Relaxed structures from a DFT study of O on Te's site at the perfect screw dislocation in CdTe (F-43m)

They can include metastable forms and reference structures, such as a clean host or a free molecule. Learned potentials proposed many of the starting structures, and made any amorphous part.

The host after the guest has left (288 Cd and 288 Te atoms), relaxed in r2SCAN:
576
Lattice="24.4714 -22.6404 2.3182 23.7863 22.6404 -2.3204 0 0 18.5481" pbc="T T T"
Cd 33.033 11.837 -0.909
Cd 30.346 8.059 -0.793
Cd 16.935 11.738 -0.838
Te 16.931 14.573 -0.78
Te 27.674 7.101 -0.656
Te 22.303 10.818 -0.66
Te 30.352 10.897 -0.727
Cd 22.298 7.98 -0.649
Cd 24.973 11.784 -0.625
Te 24.964 14.62 -0.478
Cd 19.599 15.517 -0.535
Cd 27.633 15.587 -0.527
Te 19.541 18.342 -0.225
Te 27.576 18.418 -0.242
Cd 22.199 19.32 -0.164
Te 2.278 -0.474 0.225
Cd 30.581 -3.241 0.347
Cd 45.146 0.421 0.325
Cd 4.935 0.506 0.28
Cd 14.461 -3.31 0.488
Te 42.485 -0.563 0.455
Te 10.3 -0.444 0.509
Te 4.897 3.333 0.548
Te 36.065 -4.134 0.596
Cd 39.755 4.185 0.783
Cd 7.562 4.288 0.751
Te 7.564 7.122 0.806
Cd 36.047 -6.969 0.918
Cd 37.052 0.41 0.915
Te 37.073 3.246 1.026
Te 39.733 7.026 0.974
Cd 10.249 8.027 1.082
Cd 12.914 11.82 1.137
Cd 34.378 8.027 1.238
Te 12.944 3.246 1.294
Te 15.604 7.026 1.346
Cd 11.919 -6.97 1.403
Cd 12.922 0.41 1.403
Te 34.37 10.869 1.386
Cd 15.626 4.185 1.537
Te 31.693 7.122 1.514
Te 18.282 10.798 1.491
Te 9.248 -7.96 1.605
Cd 31.691 4.288 1.569
Cd 18.282 7.96 1.551
Cd 28.998 11.823 1.606
Te 11.936 -4.134 1.724
Te 20.989 3.254 1.74
Te 23.651 7.058 1.676
Cd 26.322 8.024 1.665
Te 26.326 10.862 1.688
Cd 20.954 11.747 1.657
Cd 38.589 -3.31 1.832
Te 34.43 -0.442 1.812
Te 29.026 3.333 1.772
Cd 23.657 4.222 1.807
Te 20.946 14.582 1.78
Te 28.992 14.661 1.774
Te 18.356 -0.563 1.865
Cd 23.612 15.55 1.851
Cd 6.453 -3.241 1.974
Cd 21.017 0.421 1.995
Cd 29.064 0.506 2.041
Te 26.407 -0.474 2.096
Te 23.552 18.378 2.136
Cd 26.214 19.354 2.101
Te 23.894 -4.263 2.502
Cd 18.531 -3.348 2.53
Cd 26.556 -3.286 2.537
Te 6.282 -0.45 2.581
Te 46.517 -0.511 2.614
Cd 0.921 0.466 2.565
Te 31.947 -4.192 2.704
Cd 24 -18.418 2.832
Cd 23.954 -7.09 2.787
Te 15.876 -4.3 2.813
Cd 34.592 -3.183 2.782
Cd 41.085 0.361 2.821
Cd 8.928 0.53 2.831
Te 21.332 -19.387 2.899
Te 21.288 -8.059 2.859
Te 29.334 -7.98 2.864
Te 23.994 -15.582 2.963
Cd 26.664 -14.616 2.974
Te 26.668 -11.778 2.95
Cd 21.297 -10.893 2.982
Cd 29.34 -10.817 3.032
Cd 32.012 -7.032 3.008
Cd 18.625 -14.68 3.088
Te 18.624 -11.843 3.148
Cd 15.923 -7.122 3.108
Te 38.441 -0.658 3.105
Te 41.087 3.209 3.073
Te 8.918 3.354 3.08
Te 34.712 -11.772 3.252
Te 37.384 -7.979 3.28
Cd 38.395 7.999 3.316
Cd 35.722 4.216 3.38
Te 11.589 7.058 3.426
Cd 13.256 -10.82 3.503
Te 35.718 7.058 3.531
Te 14.253 10.84 3.484
Cd 11.593 4.215 3.578
Cd 14.266 7.999 3.64
Te 13.255 -7.979 3.678
Cd 33.033 11.838 3.728
Cd 40.052 -7.121 3.849
Cd 30.346 8.059 3.844
Cd 16.935 11.738 3.799
Cd 7.884 -7.033 3.95
Te 14.311 -0.658 3.851
Te 16.958 3.209 3.883
Te 33.047 3.354 3.877
Te 19.626 7.017 3.884
Te 30.352 10.897 3.91
Te 16.932 14.573 3.857
Cd 19.628 4.177 4.04
Te 27.674 7.101 3.981
Cd 22.297 7.98 3.988
Te 22.303 10.818 3.977
Cd 24.973 11.784 4.012
Te 40.005 -4.3 4.144
Cd 16.956 0.361 4.136
Cd 33.058 0.531 4.126
Te 25.011 3.296 4.136
Cd 27.677 4.266 4.087
Cd 19.599 15.517 4.102
Cd 27.633 15.587 4.11
Cd 10.464 -3.184 4.174
Te 24.964 14.62 4.159
Te 7.819 -4.193 4.255
Te 22.388 -0.511 4.342
Cd 42.66 -3.348 4.427
Te 30.412 -0.45 4.377
Cd 25.05 0.466 4.393
Te 19.541 18.342 4.412
Te 27.576 18.418 4.394
Cd 22.2 19.32 4.473
Cd 22.542 -3.321 4.802
Te 19.883 -4.298 4.864
Te 27.918 -4.222 4.881
Te 2.277 -0.474 4.862
Cd 4.934 0.506 4.917
Cd 30.582 -3.241 4.985
Cd 45.146 0.421 4.962
Te 25.354 -19.344 5.14
Te 25.306 -8.02 5.117
Cd 14.461 -3.309 5.125
Te 42.485 -0.563 5.092
Te 10.3 -0.444 5.146
Cd 19.971 -18.463 5.237
Cd 28.02 -18.374 5.188
Cd 19.941 -7.123 5.174
Cd 27.976 -7.053 5.165
Te 36.064 -4.134 5.233
Te 4.897 3.333 5.186
Te 28.016 -15.539 5.294
Cd 22.64 -14.661 5.288
Te 22.645 -11.822 5.298
Cd 25.315 -10.856 5.263
Te 19.969 -15.623 5.393
Cd 30.688 -14.581 5.431
Te 30.695 -11.743 5.365
Te 17.274 -8.068 5.419
Te 33.376 -7.96 5.354
Cd 39.755 4.185 5.42
Cd 7.562 4.288 5.388
Te 7.564 7.122 5.443
Cd 17.277 -10.902 5.477
Cd 33.376 -10.803 5.547
Cd 36.048 -6.97 5.555
Cd 37.052 0.41 5.554
Te 39.733 7.026 5.611
Te 37.073 3.247 5.663
Cd 10.248 8.027 5.719
Te 14.596 -11.8 5.793
Cd 12.914 11.82 5.774
Te 12.944 3.246 5.931
Cd 34.377 8.027 5.875
Cd 11.919 -6.97 6.04
Cd 12.922 0.41 6.04
Te 15.604 7.026 5.983
Te 34.369 10.869 6.023
Te 18.282 10.798 6.128
Te 9.248 -7.96 6.242
Cd 15.626 4.185 6.174
Cd 31.691 4.288 6.206
Te 31.693 7.122 6.151
Cd 18.282 7.96 6.188
Cd 28.998 11.824 6.243
Te 23.651 7.058 6.313
Cd 26.321 8.024 6.302
Te 26.326 10.862 6.325
Cd 20.954 11.747 6.294
Te 11.936 -4.134 6.361
Te 34.43 -0.443 6.45
Te 20.989 3.254 6.377
Te 29.026 3.333 6.409
Cd 23.657 4.222 6.444
Te 20.946 14.582 6.417
Te 28.992 14.661 6.411
Cd 38.588 -3.31 6.469
Te 18.356 -0.563 6.502
Cd 23.612 15.55 6.488
Cd 6.453 -3.241 6.611
Cd 21.017 0.421 6.631
Te 26.406 -0.474 6.733
Cd 29.063 0.506 6.677
Cd 26.214 19.354 6.738
Te 23.552 18.378 6.773
Te 23.894 -4.263 7.139
Cd 18.531 -3.348 7.167
Cd 26.557 -3.286 7.174
Te 6.282 -0.45 7.218
Cd 0.921 0.466 7.202
Te 31.949 -4.192 7.341
Te 46.517 -0.511 7.251
Cd 23.954 -7.09 7.424
Cd 34.595 -3.183 7.423
Te 21.331 -19.387 7.536
Cd 23.999 -18.418 7.469
Te 21.288 -8.059 7.496
Te 29.335 -7.98 7.502
Te 15.876 -4.3 7.45
Cd 41.084 0.36 7.458
Cd 8.928 0.53 7.468
Te 23.994 -15.582 7.6
Cd 26.664 -14.616 7.611
Te 26.668 -11.778 7.587
Cd 21.297 -10.893 7.619
Cd 32.013 -7.032 7.646
Cd 18.625 -14.68 7.725
Cd 29.341 -10.817 7.67
Cd 15.923 -7.122 7.745
Te 38.44 -0.659 7.743
Te 41.087 3.209 7.71
Te 8.918 3.354 7.717
Te 18.624 -11.843 7.785
Te 34.712 -11.772 7.889
Te 37.384 -7.98 7.916
Cd 35.721 4.215 8.016
Cd 38.394 7.999 7.953
Cd 13.256 -10.82 8.14
Te 11.589 7.058 8.063
Te 14.253 10.84 8.121
Cd 11.593 4.216 8.215
Te 35.718 7.058 8.168
Te 13.255 -7.979 8.315
Cd 14.266 7.999 8.277
Cd 16.935 11.738 8.436
Cd 33.033 11.838 8.365
Cd 40.052 -7.121 8.486
Te 14.311 -0.658 8.488
Te 16.958 3.209 8.52
Te 33.047 3.353 8.514
Te 19.626 7.017 8.521
Cd 30.345 8.059 8.481
Te 30.352 10.897 8.547
Te 16.932 14.573 8.494
Cd 7.884 -7.033 8.587
Te 27.674 7.101 8.618
Cd 22.298 7.98 8.625
Te 22.303 10.818 8.615
Cd 24.973 11.784 8.65
Cd 19.628 4.177 8.677
Cd 27.677 4.266 8.725
Cd 19.598 15.517 8.739
Cd 27.633 15.587 8.748
Te 40.006 -4.3 8.78
Cd 10.464 -3.184 8.811
Cd 16.956 0.361 8.773
Cd 33.058 0.53 8.765
Te 25.011 3.296 8.773
Te 24.964 14.62 8.796
Te 7.819 -4.193 8.892
Te 22.388 -0.511 8.979
Te 30.411 -0.45 9.014
Cd 25.049 0.466 9.03
Te 19.542 18.342 9.049
Te 27.576 18.418 9.032
Cd 42.661 -3.348 9.064
Cd 22.2 19.32 9.11
Cd 22.541 -3.321 9.439
Te 19.883 -4.299 9.5
Te 27.918 -4.222 9.518
Te 2.277 -0.474 9.499
Cd 30.583 -3.241 9.623
Cd 45.146 0.421 9.599
Cd 4.935 0.506 9.554
Te 42.485 -0.563 9.729
Te 25.354 -19.344 9.777
Cd 28.02 -18.374 9.825
Te 25.306 -8.02 9.754
Cd 19.941 -7.123 9.811
Cd 27.976 -7.053 9.802
Cd 14.461 -3.309 9.762
Te 10.3 -0.443 9.783
Te 4.897 3.333 9.822
Cd 19.97 -18.463 9.874
Te 28.016 -15.539 9.931
Cd 22.64 -14.661 9.925
Te 22.645 -11.822 9.935
Cd 25.315 -10.856 9.9
Te 36.065 -4.134 9.871
Te 19.969 -15.623 10.03
Te 30.695 -11.743 10.002
Te 33.377 -7.96 9.991
Cd 7.562 4.288 10.025
Cd 30.688 -14.581 10.068
Cd 17.277 -10.902 10.114
Te 17.274 -8.068 10.056
Cd 39.755 4.184 10.057
Te 7.564 7.122 10.08
Cd 33.376 -10.802 10.184
Cd 36.049 -6.97 10.191
Cd 37.049 0.41 10.193
Te 39.733 7.026 10.247
Te 37.072 3.246 10.3
Te 14.596 -11.8 10.43
Cd 10.248 8.027 10.356
Cd 12.913 11.821 10.411
Cd 34.378 8.027 10.512
Te 12.944 3.246 10.568
Te 15.604 7.026 10.62
Cd 11.919 -6.97 10.677
Cd 12.922 0.41 10.677
Te 34.37 10.869 10.66
Cd 15.626 4.185 10.811
Cd 31.691 4.288 10.843
Te 31.693 7.122 10.788
Cd 18.282 7.961 10.825
Te 18.282 10.798 10.765
Te 9.247 -7.961 10.879
Te 23.651 7.058 10.95
Cd 26.321 8.024 10.939
Cd 20.954 11.747 10.931
Cd 28.998 11.823 10.88
Te 11.936 -4.134 10.998
Te 20.989 3.254 11.014
Te 29.026 3.333 11.046
Te 26.326 10.862 10.962
Te 28.992 14.661 11.048
Cd 38.59 -3.31 11.106
Te 18.356 -0.563 11.139
Te 34.428 -0.448 11.087
Cd 23.657 4.222 11.081
Te 20.946 14.582 11.054
Cd 23.612 15.55 11.125
Cd 6.453 -3.241 11.248
Cd 21.017 0.421 11.268
Cd 29.063 0.506 11.315
Te 26.406 -0.474 11.37
Te 23.552 18.378 11.41
Cd 26.214 19.354 11.375
Te 23.894 -4.263 11.776
Cd 18.531 -3.348 11.804
Cd 26.556 -3.286 11.811
Cd 0.921 0.466 11.839
Te 6.282 -0.45 11.855
Te 46.517 -0.511 11.888
Te 31.949 -4.192 11.978
Cd 23.999 -18.418 12.106
Te 21.288 -8.059 12.133
Te 29.334 -7.98 12.139
Cd 23.954 -7.091 12.061
Te 15.876 -4.3 12.087
Cd 34.598 -3.189 12.064
Cd 41.086 0.361 12.096
Cd 8.929 0.53 12.105
Te 21.331 -19.387 12.173
Te 23.994 -15.582 12.237
Cd 26.664 -14.616 12.248
Te 26.668 -11.779 12.224
Cd 21.297 -10.894 12.256
Cd 29.34 -10.817 12.306
Cd 32.012 -7.032 12.283
Te 41.087 3.209 12.348
Cd 18.624 -14.68 12.362
Te 18.624 -11.843 12.422
Cd 15.923 -7.122 12.382
Te 38.441 -0.658 12.38
Te 8.918 3.354 12.355
Te 34.712 -11.772 12.526
Te 37.384 -7.979 12.553
Cd 38.394 7.999 12.59
Cd 35.722 4.215 12.653
Te 11.589 7.058 12.7
Cd 13.256 -10.82 12.777
Te 35.718 7.058 12.805
Te 14.253 10.841 12.757
Cd 11.593 4.216 12.852
Cd 14.266 8 12.914
Te 13.255 -7.979 12.952
Cd 33.033 11.837 13.002
Cd 40.052 -7.121 13.123
Te 14.311 -0.658 13.125
Cd 30.346 8.059 13.119
Cd 16.934 11.738 13.073
Te 16.931 14.573 13.131
Cd 7.884 -7.033 13.224
Te 16.958 3.209 13.157
Te 33.047 3.354 13.151
Te 19.626 7.017 13.158
Te 30.352 10.897 13.184
Cd 19.628 4.177 13.314
Te 27.674 7.101 13.255
Cd 22.297 7.98 13.262
Te 22.303 10.818 13.252
Cd 24.973 11.784 13.287
Te 40.007 -4.3 13.417
Cd 10.464 -3.184 13.448
Cd 16.956 0.361 13.41
Cd 33.057 0.53 13.399
Te 25.011 3.296 13.41
Cd 27.677 4.266 13.361
Te 24.964 14.62 13.433
Cd 19.598 15.517 13.376
Cd 27.633 15.587 13.385
Te 7.819 -4.193 13.529
Te 22.388 -0.511 13.616
Cd 42.661 -3.348 13.7
Te 30.411 -0.451 13.65
Cd 25.05 0.466 13.667
Te 19.541 18.342 13.686
Te 27.576 18.418 13.669
Cd 22.199 19.32 13.748
Te 19.883 -4.299 14.137
Cd 22.541 -3.321 14.076
Te 2.278 -0.474 14.136
Te 27.917 -4.223 14.155
Cd 45.146 0.421 14.236
Cd 4.935 0.506 14.191
Cd 30.581 -3.242 14.258
Te 25.354 -19.344 14.414
Te 25.306 -8.021 14.391
Cd 19.941 -7.123 14.448
Cd 27.975 -7.053 14.438
Cd 14.461 -3.309 14.399
Te 42.486 -0.563 14.367
Te 10.3 -0.443 14.42
Cd 19.971 -18.463 14.511
Cd 28.02 -18.374 14.462
Cd 25.315 -10.856 14.537
Te 36.063 -4.134 14.507
Te 4.897 3.333 14.46
Te 28.016 -15.539 14.568
Cd 22.64 -14.661 14.562
Te 22.645 -11.822 14.572
Te 30.695 -11.743 14.639
Te 33.376 -7.96 14.627
Te 19.969 -15.623 14.667
Cd 30.688 -14.581 14.705
Te 17.274 -8.068 14.693
Cd 39.755 4.185 14.694
Cd 7.562 4.288 14.662
Te 7.564 7.122 14.717
Cd 17.277 -10.902 14.751
Cd 33.376 -10.802 14.821
Cd 36.048 -6.971 14.829
Cd 37.052 0.411 14.828
Te 37.073 3.247 14.937
Te 39.733 7.027 14.885
Cd 10.248 8.027 14.993
Cd 12.913 11.82 15.048
Te 14.596 -11.8 15.067
Cd 34.377 8.027 15.149
Te 12.944 3.247 15.205
Cd 11.919 -6.97 15.314
Cd 12.922 0.41 15.314
Te 15.604 7.026 15.257
Te 34.37 10.869 15.297
Cd 15.626 4.185 15.448
Te 31.693 7.122 15.425
Te 18.282 10.798 15.402
Te 9.248 -7.96 15.516
Cd 31.691 4.287 15.481
Cd 18.282 7.96 15.462
Cd 28.998 11.823 15.517
Te 11.936 -4.134 15.635
Te 23.651 7.058 15.587
Cd 26.322 8.024 15.576
Te 26.326 10.862 15.599
Cd 20.954 11.747 15.568
Cd 38.591 -3.308 15.741
Te 34.429 -0.443 15.722
Te 20.989 3.254 15.651
Te 29.026 3.333 15.683
Cd 23.657 4.222 15.718
Te 20.946 14.582 15.691
Te 28.992 14.661 15.685
Te 18.356 -0.563 15.776
Cd 23.612 15.55 15.762
Cd 6.453 -3.241 15.885
Cd 21.017 0.421 15.906
Te 26.406 -0.474 16.007
Cd 29.064 0.505 15.951
Te 23.552 18.378 16.048
Cd 26.214 19.354 16.012
Te 23.894 -4.263 16.413
Cd 18.531 -3.348 16.441
Cd 26.556 -3.286 16.448
Te 6.282 -0.45 16.492
Te 46.517 -0.511 16.525
Cd 0.921 0.466 16.476
Te 31.948 -4.192 16.615
Cd 23.999 -18.418 16.743
Cd 23.954 -7.091 16.698
Te 15.876 -4.3 16.724
Cd 34.593 -3.183 16.695
Cd 41.085 0.361 16.732
Cd 8.928 0.53 16.742
Te 21.332 -19.387 16.81
Te 21.288 -8.059 16.77
Te 29.335 -7.98 16.775
Te 23.994 -15.582 16.874
Cd 26.664 -14.616 16.885
Te 26.668 -11.779 16.862
Cd 21.297 -10.893 16.893
Cd 29.34 -10.817 16.944
Cd 32.012 -7.032 16.919
Cd 18.624 -14.68 16.999
Cd 15.923 -7.122 17.019
Te 38.441 -0.658 17.016
Te 41.088 3.21 16.985
Te 8.918 3.354 16.992
Te 18.624 -11.843 17.059
Te 34.712 -11.772 17.163
Te 37.383 -7.979 17.191
Cd 38.394 7.999 17.227
Cd 35.722 4.215 17.291
Te 11.589 7.058 17.337
Cd 13.256 -10.82 17.414
Te 35.718 7.058 17.442
Te 14.253 10.84 17.395
Cd 11.593 4.216 17.489
Te 13.255 -7.979 17.589
Cd 14.266 8 17.551
Cd 40.052 -7.121 17.76
Te 14.311 -0.658 17.762
Te 16.958 3.209 17.794
Te 33.047 3.354 17.788
Te 19.626 7.017 17.795
Cd 7.884 -7.033 17.861
Cd 16.956 0.361 18.047
Cd 33.058 0.53 18.037
Te 25.011 3.296 18.048
Cd 19.628 4.177 17.951
Cd 27.677 4.266 17.998
Te 40.005 -4.3 18.054
Cd 10.464 -3.184 18.085
Te 7.819 -4.193 18.166
Cd 42.66 -3.348 18.337
Te 22.388 -0.511 18.253
Te 30.411 -0.45 18.288
Cd 25.05 0.466 18.304
Cd 22.541 -3.321 18.713
Te 19.883 -4.299 18.774
Te 27.917 -4.222 18.792
Te 25.306 -8.02 19.028
Te 25.354 -19.344 19.051
Cd 19.971 -18.463 19.148
Cd 28.02 -18.374 19.099
Cd 19.941 -7.123 19.085
Cd 27.975 -7.053 19.075
Te 28.016 -15.539 19.205
Cd 22.64 -14.661 19.199
Te 22.645 -11.822 19.209
Cd 25.315 -10.856 19.174
Te 19.969 -15.623 19.304
Cd 30.688 -14.581 19.342
Te 30.695 -11.743 19.276
Te 17.274 -8.068 19.33
Te 33.376 -7.961 19.265
Cd 17.277 -10.902 19.388
Cd 33.376 -10.803 19.458
Te 14.596 -11.8 19.704
